Relaxed surfaces of MnPd2 (Pnma)

Miller indices refer to the conventional cell with roughly a = 5.5 Å, b = 4.0 Å, c = 8.2 Å. A slab's termination, or an adsorbate's site, needn't be the most stable one. Unless it was free, the lattice is the bulk crystal's, which may come from another functional.

A (013) slab with O added as an adsorbate (16 Mn, 1 O and 32 Pd atoms), relaxed in RPBE with the first 24 atoms held:
49
Lattice="5.5525 0 0 0 14.701 0 0 0 21.2748" pbc="T T F"
Pd 3.588 2.214 5.927
Pd 4.996 4.674 5.933
Pd 4.741 9.564 5.927
Pd 3.333 12.024 5.933
Pd 2.231 4.74 6.025
Mn 3.603 7.088 5.99
Pd 0.843 7.197 6.015
Pd 0.545 12.09 6.025
Mn 4.726 14.439 5.99
Pd 1.933 14.547 6.015
Mn 0.833 2.322 6.07
Mn 1.943 9.672 6.07
Pd 5.034 1.292 8.147
Pd 3.295 8.642 8.147
Mn 3.58 3.766 8.162
Pd 4.765 6.21 8.231
Mn 4.749 11.116 8.162
Pd 3.563 13.561 8.231
Pd 2.256 1.392 8.315
Pd 0.796 3.831 8.305
Mn 1.965 6.275 8.292
Pd 0.52 8.742 8.315
Pd 1.98 11.182 8.305
Mn 0.811 13.625 8.292
Mn 3.588 0.414 10.486
Pd 4.766 2.864 10.459
Pd 3.301 5.304 10.45
Pd 1.992 7.835 10.533
Mn 4.737 7.778 10.472
Pd 3.546 10.231 10.487
Pd 5 12.636 10.457
Pd 0.81 0.485 10.559
Mn 1.983 2.932 10.601
Pd 0.523 5.409 10.622
Mn 0.785 10.283 10.608
Pd 2.217 12.759 10.595
Pd 3.343 1.984 12.732
Mn 4.73 4.384 12.695
Pd 4.973 9.309 12.719
Pd 4.802 14.274 12.717
Pd 0.586 2.06 12.832
Pd 1.976 4.502 12.841
Pd 3.617 6.852 12.753
Mn 0.807 6.965 12.778
Pd 2.184 9.329 12.835
Mn 3.607 11.768 12.779
Pd 0.708 11.787 12.869
Mn 2.023 14.304 12.858
O 2.452 12.786 13.844

A (013) slab with CO added as an adsorbate (1 C, 16 Mn, 1 O and 32 Pd atoms, net moment 0.1 μB), relaxed in RPBE with the first 24 atoms held:
50
Lattice="5.5525 0 0 0 14.701 0 0 0 21.2748" pbc="T T F"
Pd 3.588 2.214 5.927
Pd 4.996 4.674 5.933
Pd 4.741 9.564 5.927
Pd 3.333 12.024 5.933
Pd 2.231 4.74 6.025
Mn 3.603 7.088 5.99
Pd 0.843 7.197 6.015
Pd 0.545 12.09 6.025
Mn 4.726 14.439 5.99
Pd 1.933 14.547 6.015
Mn 0.833 2.322 6.07
Mn 1.943 9.672 6.07
Pd 5.034 1.292 8.147
Pd 3.295 8.642 8.147
Mn 3.58 3.766 8.162
Pd 4.765 6.21 8.231
Mn 4.749 11.116 8.162
Pd 3.563 13.561 8.231
Pd 2.256 1.392 8.315
Pd 0.796 3.831 8.305
Mn 1.965 6.275 8.292
Pd 0.52 8.742 8.315
Pd 1.98 11.182 8.305
Mn 0.811 13.625 8.292
Pd 3.299 5.301 10.45
Mn 3.588 0.415 10.476
Pd 0.789 0.482 10.54
Pd 4.763 2.862 10.467
Pd 1.982 7.84 10.549
Mn 4.738 7.765 10.467
Pd 3.562 10.202 10.499
Pd 5.018 12.644 10.464
Mn 1.98 2.926 10.608
Pd 0.523 5.401 10.62
Mn 0.779 10.275 10.587
Pd 2.236 12.751 10.627
Pd 3.342 1.961 12.746
Mn 4.727 4.377 12.695
Pd 3.612 6.875 12.732
Mn 3.602 11.783 12.683
Pd 0.575 2.033 12.84
Pd 1.982 4.487 12.841
Mn 0.803 6.924 12.77
Pd 4.749 14.211 12.751
Mn 1.981 14.335 12.778
Pd 4.991 9.344 12.86
Pd 2.209 9.372 12.919
Pd 0.808 11.811 12.894
C 0.837 10.175 14.247
O 0.794 10.181 15.434

A (013) slab (16 Mn and 32 Pd atoms), relaxed in RPBE with the first 24 atoms held:
48
Lattice="5.5525 0 0 0 14.701 0 0 0 21.2748" pbc="T T F"
Pd 3.588 2.214 5.927
Pd 4.996 4.674 5.933
Pd 4.741 9.564 5.927
Pd 3.333 12.024 5.933
Pd 2.231 4.74 6.025
Mn 3.603 7.088 5.99
Pd 0.843 7.197 6.015
Pd 0.545 12.09 6.025
Mn 4.726 14.439 5.99
Pd 1.933 14.547 6.015
Mn 0.833 2.322 6.07
Mn 1.943 9.672 6.07
Pd 5.034 1.292 8.147
Pd 3.295 8.642 8.147
Mn 3.58 3.766 8.162
Pd 4.765 6.21 8.231
Mn 4.749 11.116 8.162
Pd 3.563 13.561 8.231
Pd 2.256 1.392 8.315
Pd 0.796 3.831 8.305
Mn 1.965 6.275 8.292
Pd 0.52 8.742 8.315
Pd 1.98 11.182 8.305
Mn 0.811 13.625 8.292
Mn 3.585 0.414 10.479
Pd 0.785 0.482 10.542
Pd 4.756 2.859 10.467
Pd 3.298 5.298 10.453
Pd 1.991 7.832 10.541
Mn 4.743 7.765 10.478
Pd 3.571 10.21 10.466
Pd 5.029 12.649 10.453
Mn 1.974 2.926 10.61
Pd 0.521 5.4 10.626
Mn 0.801 10.277 10.609
Pd 2.254 12.751 10.625
Pd 3.324 1.951 12.747
Mn 4.72 4.371 12.697
Pd 5.005 9.302 12.745
Mn 3.61 11.722 12.696
Pd 0.559 2.019 12.841
Pd 1.967 4.478 12.845
Pd 3.616 6.846 12.753
Mn 0.822 6.953 12.78
Pd 2.218 9.369 12.839
Pd 0.811 11.828 12.844
Pd 4.716 14.197 12.754
Mn 1.955 14.304 12.78
